Relaxed crystal structures

ZrSnS3 (Pnma), relaxed in HSE06+D3:
{"group": "Pnma", "cell": {"a": 9.026, "b": 3.688, "c": 13.545}, "sites": [["Zr", "4c", 0.1656, 0.25, 0.0485], ["Sn", "4c", 0.033, 0.25, 0.6725], ["S", "4c", 0.0112, 0.25, 0.8905], ["S", "4c", 0.1648, 0.25, 0.4901], ["S", "4c", 0.2757, 0.25, 0.2186]]}

InSbSe3 (Pnma), relaxed in HSE06+D3:
{"group": "Pnma", "cell": {"a": 9.573, "b": 3.95, "c": 13.507}, "sites": [["In", "4c", 0.1525, 0.25, 0.0445], ["Sb", "4c", 0.0254, 0.25, 0.6479], ["Se", "4c", 0.0024, 0.25, 0.8794], ["Se", "4c", 0.1582, 0.25, 0.4763], ["Se", "4c", 0.3072, 0.25, 0.2116]]}

HfSnS3 (Pnma), relaxed in HSE06+D3:
{"group": "Pnma", "cell": {"a": 8.985, "b": 3.667, "c": 13.616}, "sites": [["Hf", "4c", 0.1641, 0.25, 0.05], ["Sn", "4c", 0.0319, 0.25, 0.6722], ["S", "4c", 0.0139, 0.25, 0.8914], ["S", "4c", 0.1662, 0.25, 0.4917], ["S", "4c", 0.2743, 0.25, 0.2179]]}

InSbS3 (Pnma), relaxed in HSE06+D3:
{"group": "Pnma", "cell": {"a": 9.137, "b": 3.783, "c": 13.01}, "sites": [["In", "4c", 0.1558, 0.25, 0.0435], ["Sb", "4c", 0.0215, 0.25, 0.654], ["S", "4c", 0.0005, 0.25, 0.8823], ["S", "4c", 0.1553, 0.25, 0.4841], ["S", "4c", 0.3115, 0.25, 0.2109]]}

TiSnS3 (Pnma), relaxed in HSE06+D3:
{"group": "Pnma", "cell": {"a": 8.665, "b": 3.509, "c": 13.197}, "sites": [["Ti", "4c", 0.1593, 0.25, 0.0496], ["Sn", "4c", 0.0306, 0.25, 0.6714], ["S", "4c", 0.0153, 0.25, 0.8936], ["S", "4c", 0.1738, 0.25, 0.4901], ["S", "4c", 0.2621, 0.25, 0.2163]]}
